Relaxed surfaces of BaSrPt2O6 (P21/m)

Miller indices refer to the conventional cell with roughly a = 5.6 Å, b = 5.7 Å, c = 9.4 Å, beta = 90.5°. A slab's termination, or an adsorbate's site, needn't be the most stable one. Unless it was free, the lattice is the bulk crystal's, which may come from another functional.

A (10-2) slab (6 Ba, 36 O, 12 Pt and 6 Sr atoms), relaxed in r2SCAN with the first 22 atoms held:
60
Lattice="5.6231 0 0 0 14.709 0 0 0 26.4809" pbc="T T F"
O 2.942 6.858 11.46
O 5.492 6.858 11.46
O 0.131 12.153 11.916
O 2.681 12.153 11.916
Pt 1.406 13.689 12.23
O 0.117 0.523 12.558
O 2.695 0.523 12.558
O 4.217 9.472 12.673
Pt 4.217 7.467 12.938
Ba 4.217 2.705 13.203
O 4.217 5.435 13.177
Sr 1.406 10.106 13.201
Ba 1.406 5.898 13.733
Sr 4.217 13.206 13.735
O 1.406 3.169 13.76
Pt 1.406 1.136 13.999
O 1.406 13.841 14.264
O 2.928 8.08 14.379
O 5.506 8.08 14.379
Pt 4.217 9.624 14.707
O 2.942 11.16 15.021
O 5.492 11.16 15.021
O 4.227 2.977 7.473
O 0.09 8.012 8.46
O 2.723 8.012 8.46
Pt 1.406 9.318 8.737
O 4.221 5.224 9.131
O 0.106 10.934 9.062
O 2.706 10.934 9.062
Pt 4.221 3.16 9.215
Sr 1.407 6.165 9.413
O 4.219 1.26 9.704
Ba 4.218 13.133 9.673
Sr 4.218 8.999 10.122
O 1.405 13.588 10.191
Ba 1.408 1.625 10.323
Pt 1.406 11.556 10.428
O 1.406 9.592 10.7
O 3.007 3.728 10.774
O 5.433 3.728 10.778
Pt 4.219 5.314 11.115
O 2.677 1.727 15.495
O 0.131 1.779 15.483
Pt 1.485 3.33 15.783
O 2.987 4.61 15.811
O 0.228 4.874 16.103
O 4.179 13.737 16.207
Ba 3.996 6.871 16.534
Pt 4.138 11.777 16.525
Sr 1.608 14.155 16.676
O 4.157 9.728 16.75
Sr 4.297 2.906 17.181
Ba 1.308 10.112 17.283
Pt 1.158 5.614 17.67
O 2.641 12.172 17.688
O 1.383 3.606 17.771
O 5.358 12.519 17.887
O 1.589 7.389 17.956
Pt 4.521 14.332 18.081
O 4.086 1.144 18.919
